Relaxed structures: Pbam PbZrO3(001) on Fm-3m SnF3(100)

1 cell of PbZrO3(001) on 2 of SnF3(100), with [100] along [011]; the film is strained by +4.4% and +4.0% in the plane and −2.6% along its normal. The learned potential PET-MAD placed the film on the substrate, for up to three pairs of terminations. DFT then relaxed up to 6 Å on each side of the interface, with the rest of the substrate held and the rest of the film rigid, and the same atoms of each slab alone.

The interface (60 F, 72 O, 24 Pb, 20 Sn and 24 Zr atoms), relaxed in r2SCAN+rVV10:
200
Lattice="6.1395 0 0 0 12.279 0 0 0 57.6" pbc="T T F"
F 6.086 0.199 7.167
F 6.086 6.338 7.167
Sn 3.081 2.627 8.85
F 1.417 4.397 8.787
F 4.707 4.386 8.823
Sn 3.081 8.767 8.85
F 1.417 10.536 8.787
F 4.707 10.525 8.823
Sn 6.131 5.793 8.996
Sn 6.131 11.933 8.996
F 1.4 1.028 9.458
F 4.718 1.019 9.496
F 1.4 7.167 9.458
F 4.718 7.159 9.496
F 0.011 5.295 10.918
F 0.011 11.434 10.918
F 3.069 3.047 10.992
F 3.069 9.187 10.992
Sn 0 0 13.022
F 1.667 1.667 13.022
F 4.472 1.667 13.022
Sn 3.07 3.07 13.022
F 1.667 4.472 13.022
F 4.472 4.472 13.022
Sn 0 6.139 13.022
F 1.667 7.807 13.022
F 4.472 7.807 13.022
Sn 3.07 9.209 13.022
F 1.667 10.612 13.022
F 4.472 10.612 13.022
F 3.07 3.07 15.005
F 3.07 9.209 15.005
F 0 0 15.38
F 0 6.139 15.38
Sn 0 0 17.363
F 1.402 1.402 17.363
F 4.737 1.402 17.363
Sn 3.07 3.07 17.363
F 1.402 4.737 17.363
F 4.737 4.737 17.363
Sn 0 6.139 17.363
F 1.402 7.542 17.363
F 4.737 7.542 17.363
Sn 3.07 9.209 17.363
F 1.402 10.877 17.363
F 4.737 10.877 17.363
F 0 0 19.346
F 0 6.139 19.346
F 3.07 3.07 19.721
F 3.07 9.209 19.721
Sn 0 0 21.704
F 1.667 1.667 21.704
F 4.472 1.667 21.704
Sn 3.07 3.07 21.704
F 1.667 4.472 21.704
F 4.472 4.472 21.704
Sn 0 6.139 21.704
F 1.667 7.807 21.704
F 4.472 7.807 21.704
Sn 3.07 9.209 21.704
F 1.667 10.612 21.704
F 4.472 10.612 21.704
F 3.052 3.022 23.677
F 3.033 9.131 23.662
F 3.236 5.898 23.87
F 3.225 12.056 23.886
F 0.639 0.813 24.006
F 0.665 7.034 23.995
Sn 1.958 6.258 25.239
Sn 1.954 0.106 25.268
F 0.784 4.734 25.491
F 0.856 10.801 25.566
Sn 4.729 3.105 25.698
Sn 4.935 9.13 25.798
F 3.087 1.579 26.016
F 3.153 7.591 26.102
F 3.235 4.929 26.36
F 0.61 1.059 26.528
F 0.627 7.255 26.501
F 3.291 11.245 26.45
O 4.861 3.111 27.845
O 5.223 9.154 27.829
Zr 0.306 1.788 28.517
O 1.728 3.223 28.455
Zr 0.744 8.053 28.511
O 2.11 9.414 28.488
Zr 3.313 4.665 28.56
Zr 3.335 11.128 28.616
O 5.014 0.116 28.802
O 1.943 0.22 28.845
O 1.876 6.224 28.779
O 4.83 6.031 28.917
Pb 0.413 5.027 30.27
Pb 3.875 7.633 30.31
O 0.13 8.056 30.42
O 0.446 1.886 30.508
O 3.294 4.269 30.493
O 3.757 10.584 30.492
Pb 0 11.216 30.535
Pb 2.97 1.663 30.62
O 2.011 0.177 32.239
O 1.736 6.205 32.222
O 4.796 6.334 32.179
O 5.062 0.083 32.283
Zr 0.115 1.767 32.541
Zr 3.471 4.776 32.468
Zr 0.482 7.829 32.484
Zr 3.258 10.826 32.49
O 4.876 3.218 32.73
O 1.853 9.334 32.668
O 1.853 3.185 32.836
O 4.928 9.322 32.838
O 0.529 1.298 34.476
Pb 2.956 1.69 34.477
Pb 0.757 4.679 34.475
O 3.183 5.063 34.476
O 0.114 7.441 34.476
Pb 3.825 7.823 34.476
Pb 6.027 10.81 34.477
O 3.6 11.204 34.476
O 1.854 3.184 36.117
O 4.925 9.321 36.113
O 4.922 3.178 36.312
O 1.854 9.324 36.314
Zr 0.187 1.68 36.47
Zr 3.523 4.684 36.47
Zr 0.453 7.819 36.471
Zr 3.259 10.823 36.47
O 5.1 0.035 36.713
O 2.032 0.19 36.715
O 1.683 6.176 36.713
O 4.752 6.329 36.712
Pb 3.019 1.501 38.464
O 0.648 1.937 38.466
O 3.065 4.428 38.466
Pb 0.695 4.861 38.467
Pb 3.766 7.642 38.467
O 6.134 8.076 38.467
O 3.717 10.565 38.467
Pb 6.088 11.001 38.467
O 5.103 0.034 40.22
O 2.031 0.19 40.218
O 1.679 6.173 40.221
O 4.748 6.331 40.222
Zr 0.19 1.68 40.463
Zr 3.523 4.681 40.464
Zr 0.453 7.821 40.463
Zr 3.258 10.824 40.464
O 4.924 3.179 40.619
O 1.855 9.323 40.622
O 1.853 3.185 40.817
O 4.928 9.322 40.819
O 0.529 1.298 42.457
Pb 2.956 1.69 42.459
Pb 0.757 4.679 42.456
O 3.183 5.063 42.457
O 0.114 7.441 42.457
Pb 3.825 7.823 42.457
Pb 6.027 10.81 42.458
O 3.6 11.204 42.457
O 1.854 3.184 44.098
O 4.925 9.321 44.094
O 4.922 3.178 44.293
O 1.854 9.324 44.295
Zr 0.187 1.68 44.451
Zr 3.523 4.684 44.451
Zr 0.453 7.819 44.452
Zr 3.259 10.823 44.451
O 5.1 0.035 44.694
O 2.032 0.19 44.696
O 1.683 6.176 44.694
O 4.752 6.329 44.694
Pb 3.001 1.456 46.431
Pb 0.706 4.917 46.434
Pb 3.779 7.593 46.434
Pb 6.075 11.052 46.432
O 0.648 1.814 46.46
O 3.064 4.547 46.46
O 6.136 7.955 46.461
O 3.722 10.681 46.459
O 2.261 0.273 48.308
O 1.456 6.089 48.311
O 4.524 6.411 48.309
O 5.326 12.226 48.31
Zr 0.252 1.797 48.509
Zr 3.453 4.568 48.512
Zr 0.385 7.937 48.512
Zr 3.325 10.708 48.51
O 4.921 3.179 48.643
O 1.853 9.325 48.646
O 1.853 3.18 48.713
O 4.925 9.319 48.714
Pb 2.902 1.282 50.336
Pb 0.807 5.08 50.34
Pb 3.881 7.421 50.342
Pb 5.972 11.22 50.339
O 0.621 1.153 50.408
O 3.088 5.214 50.412
O 0.02 7.29 50.412
O 3.691 11.348 50.41

The strained slab of Pbam PbZrO3(001) alone (72 O, 24 Pb and 24 Zr atoms), relaxed in r2SCAN+rVV10:
120
Lattice="6.1395 0 0 0 12.279 0 0 0 35.84" pbc="T T F"
O 1.918 3.103 6.824
O 4.989 9.396 6.822
O 4.803 3.41 7.006
O 1.737 9.092 7.006
Zr 0.125 2.128 7.148
Zr 3.199 10.375 7.149
O 5.152 0.382 7.162
Zr 3.193 4.787 7.225
Zr 0.126 7.718 7.225
O 2.082 12.12 7.165
O 1.527 6.13 7.27
O 4.596 6.374 7.275
Pb 3.157 1.393 8.413
Pb 0.094 11.118 8.413
O 0.514 1.975 9.043
O 3.582 10.519 9.045
O 3.042 4.563 9.129
O 6.115 7.939 9.13
Pb 3.584 7.524 9.348
Pb 0.509 4.98 9.352
O 5.038 0.033 10.873
O 1.969 0.191 10.874
O 4.73 6.236 10.86
O 1.66 6.263 10.863
Zr 0.247 1.528 11.06
Zr 3.319 10.975 11.06
Zr 3.538 4.524 11.16
Zr 0.471 7.979 11.161
O 4.988 3.164 11.262
O 1.921 9.338 11.266
O 1.853 3.183 11.459
O 4.928 9.321 11.46
O 0.529 1.297 13.098
Pb 2.956 1.689 13.1
Pb 0.757 4.678 13.097
O 3.183 5.062 13.098
O 0.114 7.44 13.098
Pb 3.825 7.822 13.098
Pb 6.028 10.809 13.099
O 3.6 11.203 13.098
O 1.855 3.183 14.739
O 4.925 9.32 14.735
O 4.922 3.177 14.934
O 1.854 9.323 14.936
Zr 0.187 1.679 15.092
Zr 3.523 4.683 15.092
Zr 0.453 7.818 15.093
Zr 3.259 10.822 15.092
O 5.1 0.034 15.336
O 2.033 0.189 15.337
O 1.683 6.175 15.335
O 4.752 6.328 15.335
Pb 3.019 1.5 17.087
O 0.648 1.935 17.088
O 3.065 4.427 17.089
Pb 0.695 4.859 17.089
Pb 3.766 7.641 17.089
O 6.134 8.075 17.09
O 3.718 10.564 17.089
Pb 6.088 11 17.089
O 5.103 0.033 18.842
O 2.031 0.188 18.84
O 1.679 6.172 18.844
O 4.749 6.33 18.845
Zr 0.19 1.679 19.085
Zr 3.523 4.68 19.086
Zr 0.453 7.82 19.085
Zr 3.258 10.823 19.086
O 4.924 3.178 19.241
O 1.855 9.322 19.244
O 1.853 3.183 19.44
O 4.928 9.321 19.442
O 0.529 1.297 21.08
Pb 2.956 1.689 21.081
Pb 0.757 4.678 21.078
O 3.183 5.062 21.079
O 0.114 7.44 21.079
Pb 3.825 7.822 21.079
Pb 6.028 10.809 21.08
O 3.6 11.203 21.079
O 1.855 3.183 22.72
O 4.925 9.32 22.716
O 4.922 3.177 22.915
O 1.854 9.323 22.917
Zr 0.187 1.679 23.073
Zr 3.523 4.683 23.074
Zr 0.453 7.818 23.074
Zr 3.259 10.822 23.073
O 5.1 0.034 23.317
O 2.033 0.189 23.318
O 1.683 6.175 23.316
O 4.752 6.328 23.316
Pb 3.001 1.454 25.053
O 0.648 1.813 25.082
O 3.064 4.546 25.082
Pb 0.706 4.915 25.056
Pb 3.779 7.591 25.056
O 6.136 7.953 25.083
O 3.722 10.68 25.081
Pb 6.075 11.051 25.054
O 2.261 0.271 26.93
O 1.456 6.088 26.933
O 4.524 6.41 26.932
O 5.327 12.225 26.932
Zr 0.252 1.796 27.131
Zr 3.453 4.566 27.134
Zr 0.385 7.936 27.135
Zr 3.325 10.706 27.132
O 1.853 3.179 27.335
O 4.921 3.178 27.265
O 1.853 9.323 27.268
O 4.925 9.318 27.336
O 0.621 1.152 29.03
Pb 2.902 1.281 28.958
Pb 0.807 5.079 28.962
O 3.089 5.212 29.034
O 0.02 7.289 29.034
Pb 3.881 7.42 28.964
Pb 5.973 11.219 28.961
O 3.691 11.347 29.032

The interface (60 F, 72 O, 24 Pb, 20 Sn and 24 Zr atoms), relaxed in r2SCAN+rVV10:
200
Lattice="6.1395 0 0 0 12.279 0 0 0 57.6" pbc="T T F"
F 6.086 0.199 6.958
F 6.086 6.338 6.958
Sn 3.081 2.627 8.64
F 1.417 4.397 8.578
F 4.707 4.386 8.614
Sn 3.081 8.767 8.64
F 1.417 10.536 8.578
F 4.707 10.525 8.614
Sn 6.131 5.793 8.787
Sn 6.131 11.933 8.787
F 1.4 1.028 9.249
F 1.4 7.167 9.249
F 4.718 1.019 9.287
F 4.718 7.159 9.287
F 0.011 5.295 10.709
F 0.011 11.434 10.709
F 3.069 3.047 10.783
F 3.069 9.187 10.783
Sn 0 0 12.813
F 1.667 1.667 12.813
F 4.472 1.667 12.813
Sn 3.07 3.07 12.813
F 1.667 4.472 12.813
F 4.472 4.472 12.813
Sn 0 6.139 12.813
F 1.667 7.807 12.813
F 4.472 7.807 12.813
Sn 3.07 9.209 12.813
F 1.667 10.612 12.813
F 4.472 10.612 12.813
F 3.07 3.07 14.796
F 3.07 9.209 14.796
F 0 0 15.171
F 0 6.139 15.171
Sn 0 0 17.154
F 1.402 1.402 17.154
F 4.737 1.402 17.154
Sn 3.07 3.07 17.154
F 1.402 4.737 17.154
F 4.737 4.737 17.154
Sn 0 6.139 17.154
F 1.402 7.542 17.154
F 4.737 7.542 17.154
Sn 3.07 9.209 17.154
F 1.402 10.877 17.154
F 4.737 10.877 17.154
F 0 0 19.137
F 0 6.139 19.137
F 3.07 3.07 19.512
F 3.07 9.209 19.512
Sn 0 0 21.495
F 1.667 1.667 21.495
F 4.472 1.667 21.495
Sn 3.07 3.07 21.495
F 1.667 4.472 21.495
F 4.472 4.472 21.495
Sn 0 6.139 21.495
F 1.667 7.807 21.495
F 4.472 7.807 21.495
Sn 3.07 9.209 21.495
F 1.667 10.612 21.495
F 4.472 10.612 21.495
F 3.049 3.057 23.445
F 3.064 9.293 23.471
F 1.18 0.072 23.726
F 0.158 5.083 23.852
F 2.418 6.805 24.294
F 5.447 10.343 24.324
F 5.832 7.499 25.052
Sn 0.982 6.015 25.344
F 5.109 0.7 25.382
Sn 0.411 11.65 25.359
Sn 3.857 8.897 25.503
F 1.854 10.345 25.689
F 2.13 4.523 25.941
Sn 3.914 2.94 26.056
F 1.431 0.619 26.549
F 5.759 5.268 26.652
F 1.786 7.218 26.756
F 5.423 10.74 26.763
O 3.211 2.55 27.877
O 3.539 9.125 28.245
O 0.177 2.893 28.501
Zr 1.621 1.477 28.653
Zr 1.904 7.955 28.801
O 0.478 9.241 28.836
Zr 4.8 10.633 28.818
Zr 5.531 4.856 28.87
O 3.852 5.941 28.984
O 3.424 12.121 28.988
O 0.239 12.209 29.077
O 0.808 6.154 29.167
Pb 4.753 1.432 30.228
O 2.027 1.757 30.577
Pb 2.583 4.826 30.586
O 5.03 4.168 30.696
O 2.406 7.983 30.735
Pb 1.546 10.948 30.7
O 4.98 10.313 30.76
Pb 4.784 7.773 30.962
O 3.602 6.067 32.337
O 0.365 12.243 32.333
O 0.5 6.11 32.536
O 3.416 12.254 32.54
Zr 2.015 1.577 32.66
Zr 5.251 4.589 32.708
Zr 1.897 7.624 32.724
Zr 4.889 10.898 32.723
O 3.387 3.076 32.949
O 0.678 9.216 32.915
O 0.379 2.989 33.017
O 3.783 9.048 32.97
O 1.693 1.2 34.696
Pb 5.463 1.633 34.697
Pb 2.394 4.414 34.697
O 4.762 4.848 34.697
O 2.346 7.337 34.697
Pb 4.716 7.773 34.697
Pb 1.647 10.552 34.694
O 5.416 10.988 34.696
O 0.66 9.241 36.448
O 0.307 2.945 36.451
O 3.377 3.103 36.452
O 3.731 9.085 36.45
Zr 2.151 1.454 36.694
Zr 5.221 4.593 36.693
Zr 1.886 7.596 36.694
Zr 4.958 10.731 36.693
O 3.552 12.23 36.849
O 0.484 6.095 36.852
O 3.557 6.094 37.049
O 0.482 12.236 37.047
Pb 5.525 1.451 38.686
O 1.812 1.835 38.687
O 4.881 4.213 38.687
Pb 2.454 4.596 38.687
Pb 4.656 7.582 38.688
O 2.228 7.976 38.687
O 5.297 10.349 38.687
Pb 1.584 10.741 38.688
O 3.553 6.093 40.324
O 0.483 12.236 40.328
O 0.482 6.096 40.525
O 3.55 12.229 40.523
Zr 2.151 1.456 40.681
Zr 5.221 4.591 40.682
Zr 1.887 7.595 40.681
Zr 4.955 10.731 40.681
O 0.311 2.948 40.924
O 3.381 3.101 40.923
O 3.729 9.086 40.924
O 0.661 9.241 40.926
O 1.693 1.2 42.677
Pb 5.463 1.633 42.678
Pb 2.394 4.414 42.678
O 4.762 4.848 42.678
O 2.346 7.337 42.678
Pb 4.716 7.773 42.678
Pb 1.647 10.552 42.675
O 5.416 10.988 42.677
O 0.307 2.945 44.433
O 3.377 3.103 44.434
O 3.731 9.085 44.431
O 0.66 9.241 44.429
Zr 2.151 1.454 44.675
Zr 5.221 4.593 44.674
Zr 1.886 7.596 44.675
Zr 4.958 10.731 44.674
O 0.484 6.095 44.833
O 3.552 12.23 44.83
O 3.557 6.094 45.031
O 0.482 12.236 45.028
Pb 5.559 1.446 46.652
O 1.832 1.804 46.678
O 4.903 4.241 46.678
Pb 2.487 4.612 46.651
Pb 4.612 7.577 46.67
O 2.212 7.957 46.677
O 5.28 10.365 46.676
Pb 1.542 10.757 46.666
O 3.523 6.069 48.244
O 0.457 12.246 48.24
O 0.471 6.11 48.641
O 3.535 12.212 48.642
Zr 2.153 1.516 48.707
Zr 5.225 4.534 48.706
Zr 1.88 7.657 48.705
Zr 4.948 10.673 48.703
O 0.292 2.884 48.922
O 3.367 3.156 48.927
O 3.779 8.991 48.916
O 0.708 9.332 48.919
Pb 2.436 4.761 50.548
O 1.566 0.962 50.594
Pb 5.502 1.291 50.559
O 4.641 5.093 50.594
O 2.467 7.131 50.598
Pb 4.67 7.454 50.601
Pb 1.601 10.878 50.589
O 5.537 11.203 50.596

The strained slab of Pbam PbZrO3(001) alone (72 O, 24 Pb and 24 Zr atoms), relaxed in r2SCAN+rVV10:
120
Lattice="6.1395 0 0 0 12.279 0 0 0 35.84" pbc="T T F"
O 3.547 9.129 6.865
O 0.49 9.178 6.857
O 3.792 0.001 7.018
O 0.635 2.966 7.031
O 3.685 3.043 6.992
O 0.659 6.018 7.029
Zr 2.192 1.406 7.134
Zr 5.147 4.685 7.128
O 3.607 6.015 7.136
Zr 1.927 7.806 7.134
Zr 4.988 10.471 7.124
O 0.648 12.272 7.245
Pb 5.293 1.504 8.365
Pb 2.104 4.551 8.357
O 2.191 1.572 9.039
O 5.183 4.463 9.026
O 2.137 7.836 9.047
O 5.232 10.455 9.042
Pb 1.603 10.87 9.211
Pb 4.7 7.552 9.407
O 3.57 6.138 10.811
O 0.515 12.18 10.77
O 0.358 6.153 11.005
O 3.472 12.182 11.032
Zr 2.097 1.515 11.095
Zr 5.138 4.511 11.088
Zr 1.846 7.485 11.105
Zr 4.955 10.846 11.097
O 3.872 9.041 11.214
O 0.378 2.972 11.347
O 0.759 9.241 11.267
O 3.451 3.067 11.369
O 1.693 1.195 13.085
Pb 5.462 1.627 13.086
Pb 2.394 4.409 13.086
O 4.762 4.843 13.086
O 2.346 7.332 13.086
Pb 4.716 7.768 13.086
Pb 1.647 10.547 13.083
O 5.416 10.982 13.085
O 0.307 2.939 14.841
O 3.377 3.098 14.841
O 3.731 9.08 14.839
O 0.659 9.235 14.837
Zr 2.151 1.448 15.083
Zr 5.221 4.588 15.082
Zr 1.886 7.591 15.083
Zr 4.957 10.726 15.082
O 0.483 6.09 15.241
O 3.552 12.225 15.238
O 3.556 6.089 15.438
O 0.481 12.23 15.436
Pb 5.524 1.446 17.075
O 1.811 1.83 17.076
O 4.881 4.208 17.076
Pb 2.453 4.59 17.076
Pb 4.656 7.577 17.077
O 2.228 7.971 17.076
O 5.296 10.344 17.076
Pb 1.584 10.736 17.077
O 3.553 6.088 18.713
O 0.482 12.23 18.717
O 0.482 6.091 18.914
O 3.55 12.224 18.912
Zr 2.151 1.451 19.07
Zr 5.221 4.586 19.071
Zr 1.887 7.59 19.07
Zr 4.955 10.726 19.07
O 0.311 2.943 19.313
O 3.38 3.096 19.312
O 3.728 9.081 19.314
O 0.66 9.236 19.315
O 1.693 1.195 21.067
Pb 5.462 1.627 21.067
Pb 2.394 4.409 21.067
O 4.762 4.843 21.067
O 2.346 7.332 21.067
Pb 4.716 7.768 21.067
Pb 1.647 10.547 21.064
O 5.416 10.982 21.066
O 0.307 2.939 22.822
O 3.377 3.098 22.823
O 3.731 9.08 22.82
O 0.659 9.235 22.818
Zr 2.151 1.448 23.064
Zr 5.221 4.588 23.063
Zr 1.886 7.591 23.064
Zr 4.957 10.726 23.063
O 0.483 6.09 23.222
O 3.552 12.225 23.219
O 3.556 6.089 23.42
O 0.481 12.23 23.418
Pb 5.559 1.441 25.041
Pb 2.487 4.607 25.04
O 1.831 1.798 25.068
O 4.903 4.236 25.067
Pb 4.612 7.571 25.059
O 2.212 7.951 25.066
O 5.28 10.359 25.066
Pb 1.541 10.751 25.055
O 3.523 6.064 26.633
O 0.457 12.241 26.629
O 0.47 6.104 27.03
O 3.534 12.207 27.031
Zr 2.153 1.51 27.096
Zr 5.224 4.529 27.096
Zr 1.879 7.652 27.094
Zr 4.948 10.668 27.092
O 0.292 2.879 27.311
O 3.367 3.151 27.316
O 3.779 8.986 27.305
O 0.707 9.326 27.308
Pb 5.502 1.285 28.948
Pb 2.435 4.756 28.937
O 1.565 0.957 28.983
O 4.64 5.088 28.983
O 2.467 7.126 28.987
Pb 4.669 7.449 28.99
Pb 1.601 10.873 28.978
O 5.536 11.198 28.985

The interface (60 F, 72 O, 24 Pb, 20 Sn and 24 Zr atoms), relaxed in r2SCAN+rVV10:
200
Lattice="6.1395 0 0 0 12.279 0 0 0 57.6" pbc="T T F"
F 6.086 0.199 7.272
F 6.086 6.338 7.272
F 1.417 4.397 8.892
F 4.707 4.386 8.928
F 1.417 10.536 8.892
F 4.707 10.525 8.928
Sn 3.081 2.627 8.954
Sn 3.081 8.767 8.954
Sn 6.131 5.793 9.101
Sn 6.131 11.933 9.101
F 1.4 1.028 9.563
F 4.718 1.019 9.601
F 1.4 7.167 9.563
F 4.718 7.159 9.601
F 0.011 5.295 11.023
F 0.011 11.434 11.023
F 3.069 3.047 11.097
F 3.069 9.187 11.097
Sn 0 0 13.126
F 1.667 1.667 13.126
F 4.472 1.667 13.126
Sn 3.07 3.07 13.126
F 1.667 4.472 13.126
F 4.472 4.472 13.126
Sn 0 6.139 13.126
F 1.667 7.807 13.126
F 4.472 7.807 13.126
Sn 3.07 9.209 13.126
F 1.667 10.612 13.126
F 4.472 10.612 13.126
F 3.07 3.07 15.11
F 3.07 9.209 15.11
F 0 0 15.485
F 0 6.139 15.485
Sn 0 0 17.468
F 1.402 1.402 17.468
F 4.737 1.402 17.468
Sn 3.07 3.07 17.468
F 1.402 4.737 17.468
F 4.737 4.737 17.468
Sn 0 6.139 17.468
F 1.402 7.542 17.468
F 4.737 7.542 17.468
Sn 3.07 9.209 17.468
F 1.402 10.877 17.468
F 4.737 10.877 17.468
F 0 0 19.451
F 0 6.139 19.451
F 3.07 3.07 19.826
F 3.07 9.209 19.826
Sn 0 0 21.809
F 1.667 1.667 21.809
F 4.472 1.667 21.809
Sn 3.07 3.07 21.809
F 1.667 4.472 21.809
F 4.472 4.472 21.809
Sn 0 6.139 21.809
F 1.667 7.807 21.809
F 4.472 7.807 21.809
Sn 3.07 9.209 21.809
F 1.667 10.612 21.809
F 4.472 10.612 21.809
F 3.084 3.133 23.743
F 3.116 9.35 23.744
F 5.725 11.632 24.323
F 0.501 4.718 24.377
F 5.05 6.599 24.876
Sn 2.574 2.154 25.984
F 4.291 4.02 26.023
Sn 2.988 8.289 25.961
F 0.469 9.349 25.959
F 1.931 11.349 25.997
Sn 5.87 5.268 26.081
Sn 6.033 11.318 26.206
F 0.585 1.073 26.416
F 4.321 10.041 26.505
F 1.2 3.785 26.598
F 1.12 6.591 26.691
F 4.468 0.26 26.759
F 4.28 6.938 27.15
O 3.09 2.409 28.111
O 5.554 4.939 28.1
O 2.459 8.787 28.138
O 0.217 11.034 28.16
Pb 5.441 2.254 28.31
Pb 0.127 8.457 28.256
Pb 2.715 11.212 28.257
Pb 3.163 5.143 28.38
O 1.228 6.841 29.928
O 1.367 0.575 30.016
O 4.499 0.717 29.966
O 4.231 6.676 30.006
Zr 2.611 2.149 30.108
Zr 6.069 5.299 30.096
Zr 3.004 8.31 30.107
Zr 5.804 11.442 30.14
O 1.267 3.716 30.207
O 4.385 9.865 30.186
O 4.332 3.728 30.359
O 1.304 9.846 30.502
O 3.039 1.887 32.124
Pb 5.404 2.252 32.118
Pb 3.323 5.252 32.129
O 5.717 5.525 32.116
O 2.65 8.018 32.127
Pb 0.257 8.397 32.135
Pb 2.381 11.358 32.142
O 6.104 11.699 32.144
O 4.374 3.723 33.774
O 1.305 9.859 33.771
O 1.301 3.716 33.97
O 4.373 9.862 33.972
Zr 2.706 2.218 34.128
Zr 6.042 5.222 34.128
Zr 2.972 8.357 34.129
Zr 5.778 11.361 34.128
O 1.48 0.573 34.371
O 4.551 0.728 34.373
O 4.202 6.714 34.37
O 1.132 6.867 34.37
Pb 5.538 2.039 36.122
O 3.168 2.475 36.124
O 5.584 4.967 36.124
Pb 3.214 5.399 36.125
Pb 0.146 8.18 36.125
O 2.513 8.614 36.125
O 0.097 11.103 36.125
Pb 2.467 11.54 36.125
O 1.482 0.572 37.878
O 4.551 0.728 37.876
O 4.198 6.711 37.879
O 1.128 6.869 37.88
Zr 2.709 2.218 38.121
Zr 6.042 5.22 38.122
Zr 2.972 8.359 38.121
Zr 5.777 11.362 38.121
O 1.303 3.717 38.277
O 4.374 9.862 38.28
O 4.372 3.723 38.475
O 1.308 9.861 38.477
O 3.048 1.836 40.115
Pb 5.475 2.228 40.116
Pb 3.276 5.217 40.114
O 5.702 5.601 40.115
O 2.633 7.979 40.115
Pb 0.205 8.362 40.115
Pb 2.407 11.348 40.116
O 6.119 11.742 40.115
O 4.374 3.723 41.756
O 1.305 9.859 41.752
O 1.301 3.716 41.951
O 4.373 9.862 41.953
Zr 2.706 2.218 42.109
Zr 6.042 5.222 42.109
Zr 2.972 8.357 42.11
Zr 5.778 11.361 42.109
O 1.48 0.573 42.352
O 4.551 0.728 42.354
O 4.202 6.714 42.352
O 1.132 6.867 42.351
Pb 5.538 2.039 44.103
O 3.168 2.475 44.105
O 5.584 4.967 44.105
Pb 3.214 5.399 44.106
Pb 0.146 8.18 44.106
O 2.513 8.614 44.106
O 0.097 11.103 44.106
Pb 2.467 11.54 44.106
O 1.482 0.572 45.859
O 4.551 0.728 45.857
O 4.198 6.711 45.861
O 1.128 6.869 45.861
Zr 2.699 2.209 46.09
Zr 6.047 5.236 46.091
Zr 2.981 8.351 46.092
Zr 5.772 11.379 46.09
O 1.304 3.721 46.188
O 4.381 9.859 46.188
O 4.37 3.725 46.556
O 1.311 9.855 46.556
O 2.826 1.94 48.142
O 5.915 5.496 48.145
O 2.856 8.074 48.144
O 5.903 11.623 48.146
Pb 5.523 2.403 48.322
Pb 3.224 5.049 48.3
Pb 0.155 8.549 48.296
Pb 2.459 11.191 48.332
O 4.359 3.716 49.795
O 1.314 9.849 49.796
Zr 2.595 2.044 50.042
Zr 0.005 5.417 50.048
Zr 3.076 8.174 50.045
Zr 5.667 11.547 50.048
O 1.29 3.712 50.093
O 4.371 9.864 50.095
O 1.225 0.589 50.274
O 4.294 0.707 50.273
O 4.458 6.733 50.286
O 1.391 6.841 50.284

The strained slab of Pbam PbZrO3(001) alone (72 O, 24 Pb and 24 Zr atoms), relaxed in r2SCAN+rVV10:
120
Lattice="6.1395 0 0 0 12.279 0 0 0 35.84" pbc="T T F"
Pb 5.521 2.374 6.897
O 3.287 2.624 6.918
O 2.415 8.944 6.949
O 0.223 11.03 6.917
Pb 2.46 11.274 6.9
O 5.481 4.704 6.953
Pb 3.269 5.012 7.116
Pb 0.201 8.646 7.118
O 1.271 6.842 8.594
O 4.333 6.799 8.601
O 1.638 0.405 8.674
O 4.705 0.963 8.669
Zr 2.691 2.191 8.804
Zr 6.076 5.333 8.8
Zr 3.004 8.322 8.801
Zr 5.763 11.462 8.803
O 1.164 3.596 8.877
O 4.232 10.056 8.874
O 4.142 3.892 9.194
O 1.068 9.743 9.183
O 3.056 1.852 10.841
Pb 5.446 2.225 10.825
O 5.723 5.55 10.827
O 2.652 8.101 10.828
Pb 2.382 11.452 10.832
O 6.13 11.79 10.838
Pb 3.311 5.253 10.912
Pb 0.239 8.412 10.918
O 4.386 3.76 12.482
O 1.317 9.897 12.479
O 1.314 3.754 12.678
O 4.385 9.9 12.68
Zr 2.719 2.256 12.835
Zr 6.054 5.26 12.836
Zr 2.985 8.395 12.836
Zr 5.79 11.399 12.836
O 1.492 0.611 13.079
O 4.564 0.766 13.081
O 4.215 6.752 13.078
O 1.144 6.905 13.078
Pb 5.551 2.077 14.83
O 3.18 2.513 14.832
O 5.596 5.004 14.832
Pb 3.226 5.437 14.833
Pb 0.158 8.218 14.833
O 2.526 8.652 14.833
O 0.11 11.141 14.833
Pb 2.48 11.577 14.833
O 1.495 0.61 16.586
O 4.563 0.765 16.584
O 4.211 6.748 16.587
O 1.141 6.907 16.588
Zr 2.721 2.256 16.829
Zr 6.055 5.257 16.829
Zr 2.985 8.397 16.829
Zr 5.79 11.4 16.829
O 1.316 3.755 16.985
O 4.387 9.899 16.988
O 4.385 3.76 17.183
O 1.32 9.898 17.185
O 3.06 1.874 18.823
Pb 5.487 2.266 18.824
Pb 3.288 5.255 18.822
O 5.715 5.639 18.823
O 2.645 8.017 18.823
Pb 0.217 8.399 18.823
Pb 2.42 11.386 18.824
O 6.132 11.78 18.823
O 4.386 3.76 20.463
O 1.317 9.897 20.46
O 1.314 3.754 20.659
O 4.385 9.9 20.661
Zr 2.719 2.256 20.817
Zr 6.054 5.26 20.817
Zr 2.985 8.395 20.817
Zr 5.79 11.399 20.817
O 1.492 0.611 21.06
O 4.564 0.766 21.062
O 4.215 6.752 21.059
O 1.144 6.905 21.059
Pb 5.551 2.077 22.811
O 3.18 2.513 22.813
O 5.596 5.004 22.813
Pb 3.226 5.437 22.814
Pb 0.158 8.218 22.814
O 2.526 8.652 22.814
O 0.11 11.141 22.814
Pb 2.48 11.577 22.814
O 1.495 0.61 24.567
O 4.563 0.765 24.565
O 4.211 6.748 24.568
O 1.141 6.907 24.569
Zr 2.711 2.246 24.797
Zr 6.059 5.274 24.799
Zr 2.993 8.389 24.799
Zr 5.784 11.417 24.798
O 1.316 3.759 24.896
O 4.394 9.897 24.896
O 4.383 3.762 25.264
O 1.323 9.893 25.264
O 2.839 1.977 26.85
O 5.927 5.534 26.853
O 2.869 8.112 26.852
O 5.915 11.661 26.854
Pb 5.535 2.44 27.03
Pb 3.237 5.087 27.008
Pb 0.168 8.587 27.004
Pb 2.471 11.229 27.04
O 4.371 3.754 28.503
O 1.327 9.886 28.504
Zr 2.607 2.081 28.75
O 1.303 3.749 28.8
Zr 0.017 5.454 28.756
Zr 3.089 8.211 28.753
O 4.383 9.901 28.803
Zr 5.679 11.585 28.756
O 1.237 0.626 28.982
O 4.306 0.745 28.981
O 4.471 6.771 28.994
O 1.403 6.878 28.992
